Relaxed crystal structures

Hg3ZnSe4 (I-42m), relaxed in r2SCAN+rVV10:
{"group": "I-42m", "cell": {"a": 6.017, "c": 12.002}, "sites": [["Hg", "2a", 0, 0, 0], ["Hg", "4d", 0, 0.5, 0.25], ["Zn", "2b", 0, 0, 0.5], ["Se", "8i", 0.2345, 0.2345, 0.3819]]}

HgBeSe2 (I-42d), relaxed in r2SCANh:
{"group": "I-42d", "cell": {"a": 5.726, "c": 10.851}, "sites": [["Hg", "4a", 0, 0, 0], ["Be", "4b", 0, 0, 0.5], ["Se", "8d", 0.3117, 0.25, 0.125]]}

TlHg3Se2 (C2/m), relaxed in r2SCAN+rVV10:
{"group": "C2/m", "cell": {"a": 15.789, "b": 4.167, "c": 10.057, "beta": 93.58}, "sites": [["Tl", "4i", 0.1174, 0, 0.0247], ["Hg", "4i", -0.0041, 0, 0.6309], ["Hg", "4i", 0.3263, 0, 0.5673], ["Hg", "4i", 0.3329, 0, 0.2978], ["Se", "4i", 0.261, 0, 0.8105], ["Se", "4i", 0.4867, 0, 0.1941]]}
